Relaxed structures: Fm-3m KBr(100) on Pmn21 Cu2CdGeS4(110)

6 cells of KBr(100) on 2 of Cu2CdGeS4(110), with [001] along [001]; the film is strained by +2.4% and −4.1% in the plane and +0.5% along its normal. The learned potential PET-MAD placed the film on the substrate, for up to three pairs of terminations. DFT then relaxed up to 6 Å on each side of the interface, with the rest of the substrate held and the rest of the film rigid, and the same atoms of each slab alone.

The interface (36 Br, 20 Cd, 40 Cu, 20 Ge, 36 K and 80 S atoms), relaxed in r2SCAN+rVV10:
232
Lattice="6.2783 0 0 0 20.1118 0 0 0 56" pbc="T T F"
S 3.681 6.527 6.559
S 3.681 16.583 6.559
S 0.933 9.046 7.06
S 0.933 19.102 7.06
Cd 6.039 6.879 7.202
Cd 6.039 16.935 7.202
Cu 3.032 8.419 7.545
Cu 3.032 18.475 7.545
S 3.924 3.092 7.719
S 3.924 13.148 7.719
Ge 3.186 5.097 8.218
Ge 3.186 15.153 8.218
S 0.922 4.998 8.337
S 0.922 15.054 8.337
Cu 5.995 3.115 8.41
Cu 5.995 13.171 8.41
S 4.125 9.801 8.874
S 4.125 19.857 8.874
Ge 0.086 9.658 9.025
Ge 0.086 19.714 9.025
S 0.978 1.604 9.396
S 0.978 11.66 9.396
Cu 3.282 1.81 9.462
Cu 3.282 11.866 9.462
S 4.011 5.828 10.204
Cu 0.019 6.036 10.178
S 4.011 15.884 10.204
Cu 0.019 16.092 10.178
S 0.642 8.197 10.649
Cd 3.191 8.198 10.645
S 0.642 18.253 10.649
Cd 3.191 18.254 10.645
Cd 0.041 2.449 11.603
S 3.792 2.433 11.587
Cd 0.041 12.505 11.603
S 3.792 12.489 11.587
Cu 3.161 4.595 11.957
S 0.893 4.804 11.953
Cu 3.161 14.651 11.957
S 0.893 14.86 11.953
Cu 0.022 8.986 12.708
Cu 0.022 19.042 12.708
S 4.032 9.016 12.914
S 4.032 19.072 12.914
Ge 3.202 1.016 13.224
Ge 3.202 11.072 13.224
S 0.962 0.902 13.359
S 0.962 10.958 13.359
S 4.102 5.558 13.798
S 4.102 15.613 13.798
Ge 0.063 5.443 13.932
Ge 0.063 15.499 13.932
S 0.893 7.5 14.242
S 0.893 17.555 14.242
Cu 3.161 7.53 14.449
Cu 3.161 17.586 14.449
S 4.032 1.656 15.203
Cu 0.022 1.865 15.2
S 4.032 11.712 15.203
Cu 0.022 11.92 15.2
S 0.645 4.041 15.584
Cd 3.186 4.028 15.599
S 0.645 14.097 15.584
Cd 3.186 14.084 15.599
Cd 0.047 8.275 16.519
S 3.785 8.262 16.534
Cd 0.047 18.331 16.519
S 3.785 18.318 16.534
Cu 3.161 0.382 16.919
S 0.893 0.591 16.915
Cu 3.161 10.438 16.919
S 0.893 10.647 16.915
Cu 0.022 4.773 17.669
Cu 0.022 14.829 17.669
S 4.032 4.803 17.876
S 4.032 14.859 17.876
Ge 3.202 6.859 18.186
Ge 3.202 16.915 18.186
S 0.962 6.745 18.32
S 0.962 16.801 18.32
S 4.102 1.344 18.759
S 4.102 11.4 18.759
Ge 0.063 1.23 18.894
Ge 0.063 11.286 18.894
S 0.893 3.286 19.204
S 0.893 13.342 19.204
Cu 3.161 3.317 19.41
Cu 3.161 13.373 19.41
S 4.032 7.498 20.165
Cu 0.022 7.707 20.161
S 4.032 17.554 20.165
Cu 0.022 17.763 20.161
S 0.645 9.883 20.546
S 0.645 19.939 20.546
Cd 3.186 9.87 20.56
Cd 3.186 19.926 20.56
S 3.785 4.049 21.495
Cd 0.047 4.061 21.48
Cd 0.047 14.117 21.48
S 3.785 14.105 21.495
Cu 3.161 6.225 21.88
S 0.893 6.434 21.877
Cu 3.161 16.281 21.88
S 0.893 16.489 21.877
Cu 0.022 0.559 22.631
Cu 0.022 10.615 22.631
S 4.032 0.59 22.837
S 4.032 10.646 22.837
Ge 3.202 2.646 23.147
Ge 3.202 12.702 23.147
S 0.962 2.532 23.282
S 0.962 12.588 23.282
S 4.102 7.187 23.721
S 4.102 17.243 23.721
Ge 0.063 7.073 23.855
Ge 0.063 17.129 23.855
S 0.893 9.129 24.165
S 0.893 19.185 24.165
Cu 3.161 9.159 24.372
Cu 3.161 19.215 24.372
S 4.032 3.285 25.126
Cu 0.022 3.494 25.123
S 4.032 13.341 25.126
Cu 0.022 13.55 25.123
Cd 3.184 5.649 25.5
S 0.65 5.655 25.493
S 0.664 15.71 25.49
Cd 3.19 15.707 25.49
Cd 6.269 9.912 26.421
S 3.826 19.979 26.435
S 3.724 9.919 26.462
Cd 0.096 19.956 26.462
S 0.914 2.228 26.815
S 0.849 12.279 26.823
Cu 3.186 2.048 26.879
Cu 3.121 12.115 26.859
Cu 0.049 6.262 27.598
Cu 0.154 16.335 27.625
S 4.137 16.506 27.719
S 4.044 6.471 27.769
Ge 3.119 8.5 28.1
Ge 3.288 18.548 28.071
S 0.88 8.303 28.203
S 1.057 18.355 28.218
Cu 2.955 4.8 28.724
S 4.046 13.032 28.728
Cu 2.903 14.935 28.654
Ge 0.131 2.903 28.809
S 4.135 2.92 28.76
Ge 0.035 12.974 28.797
S 0.826 4.932 29.273
S 0.816 14.971 29.321
Cu 6.011 9.568 29.58
Cu 6.269 19.69 29.596
S 4.173 19.096 30.037
S 3.897 9.088 30.101
S 0.762 1.489 30.417
S 0.475 11.497 30.386
Cd 3.01 11.457 30.383
Cd 3.286 1.286 30.513
K 5.225 6.148 31.826
K 2.089 15.994 32.433
Br 4.363 2.219 32.823
Br 2.092 5.785 32.905
Br 2.801 12.351 32.956
Br 5.236 15.748 33.016
Br 1.803 19.286 33.038
K 2.39 8.945 33.128
Br 5.558 9.203 33.148
K 4.974 18.977 33.133
K 5.874 12.561 33.23
K 1.269 2.689 33.28
Br 2.091 15.695 36.139
Br 5.239 5.59 36.243
K 2.101 5.71 36.223
K 4.985 2.325 36.344
K 5.356 8.925 36.336
Br 2.219 9.071 36.334
K 2.287 12.388 36.348
K 5.229 15.735 36.273
K 1.969 19.042 36.287
Br 5.108 19.112 36.333
Br 1.859 2.307 36.36
Br 5.419 12.357 36.365
K 2.085 2.305 39.579
Br 5.224 2.305 39.579
Br 2.085 5.657 39.579
K 5.224 5.657 39.579
K 2.085 9.009 39.579
Br 5.224 9.009 39.579
Br 2.085 12.361 39.579
K 5.224 12.361 39.579
K 2.085 15.713 39.579
Br 5.224 15.713 39.579
Br 2.085 19.065 39.579
K 5.224 19.065 39.579
Br 2.085 2.305 42.867
K 5.224 2.305 42.867
K 2.085 5.657 42.867
Br 5.224 5.657 42.867
Br 2.085 9.009 42.867
K 5.224 9.009 42.867
K 2.085 12.361 42.867
Br 5.224 12.361 42.867
Br 2.085 15.713 42.867
K 5.224 15.713 42.867
K 2.085 19.065 42.867
Br 5.224 19.065 42.867
Br 5.232 2.307 46.144
Br 2.093 5.659 46.144
Br 5.232 9.011 46.144
Br 2.093 12.363 46.144
Br 5.232 15.715 46.144
Br 2.093 19.066 46.144
K 2.093 2.311 46.154
K 5.232 5.663 46.154
K 2.093 9.015 46.154
K 5.232 12.367 46.154
K 2.093 15.719 46.154
K 5.232 19.07 46.154
Br 2.088 2.307 49.44
K 5.226 2.306 49.411
K 2.087 5.658 49.411
Br 5.227 5.659 49.44
Br 2.088 9.011 49.44
K 5.226 9.01 49.411
K 2.087 12.362 49.411
Br 5.227 12.363 49.44
Br 2.088 15.715 49.44
K 5.226 15.714 49.411
K 2.087 19.066 49.411
Br 5.227 19.067 49.44

The strained slab of Fm-3m KBr(100) alone (36 Br and 36 K atoms), relaxed in r2SCAN+rVV10:
72
Lattice="6.2783 0 0 0 20.1118 0 0 0 30.24" pbc="T T F"
Br 5.238 2.303 6.898
Br 2.093 5.656 6.913
K 5.231 5.657 6.936
K 2.082 9.017 6.946
Br 5.223 9.012 6.912
Br 2.084 12.36 6.906
K 5.22 12.355 6.949
K 2.084 15.715 6.94
Br 5.225 15.711 6.915
Br 2.093 19.061 6.915
K 5.232 19.064 6.94
K 2.099 2.295 6.952
Br 2.097 2.303 10.207
K 5.239 2.301 10.183
Br 5.231 5.649 10.202
K 2.09 5.652 10.197
Br 2.085 9.006 10.205
K 5.225 8.994 10.194
K 2.084 12.357 10.187
Br 5.224 12.354 10.206
Br 2.089 15.705 10.21
K 5.229 15.706 10.198
K 2.093 19.052 10.196
Br 5.232 19.06 10.205
K 2.087 2.297 13.481
Br 5.226 2.297 13.481
Br 2.087 5.649 13.481
K 5.226 5.649 13.481
K 2.087 9.001 13.481
Br 5.226 9.001 13.481
Br 2.087 12.353 13.481
K 5.226 12.353 13.481
K 2.087 15.705 13.481
Br 5.226 15.705 13.481
Br 2.087 19.057 13.481
K 5.226 19.057 13.481
Br 2.087 2.297 16.769
K 5.226 2.297 16.769
K 2.087 5.649 16.769
Br 5.226 5.649 16.769
Br 2.087 9.001 16.769
K 5.226 9.001 16.769
K 2.087 12.353 16.769
Br 5.226 12.353 16.769
Br 2.087 15.705 16.769
K 5.226 15.705 16.769
K 2.087 19.057 16.769
Br 5.226 19.057 16.769
Br 5.234 2.299 20.047
Br 2.095 5.651 20.047
Br 5.234 9.003 20.047
Br 2.095 12.355 20.047
Br 5.234 15.707 20.047
Br 2.095 19.058 20.047
K 2.094 2.303 20.057
K 5.233 5.655 20.057
K 2.094 9.007 20.057
K 5.233 12.359 20.057
K 2.094 15.711 20.057
K 5.233 19.063 20.057
Br 2.089 2.299 23.343
K 5.228 2.298 23.314
K 2.089 5.65 23.314
Br 5.229 5.651 23.343
Br 2.089 9.003 23.343
K 5.228 9.002 23.314
K 2.089 12.354 23.314
Br 5.229 12.355 23.343
Br 2.089 15.707 23.343
K 5.228 15.706 23.314
K 2.089 19.058 23.314
Br 5.229 19.059 23.343
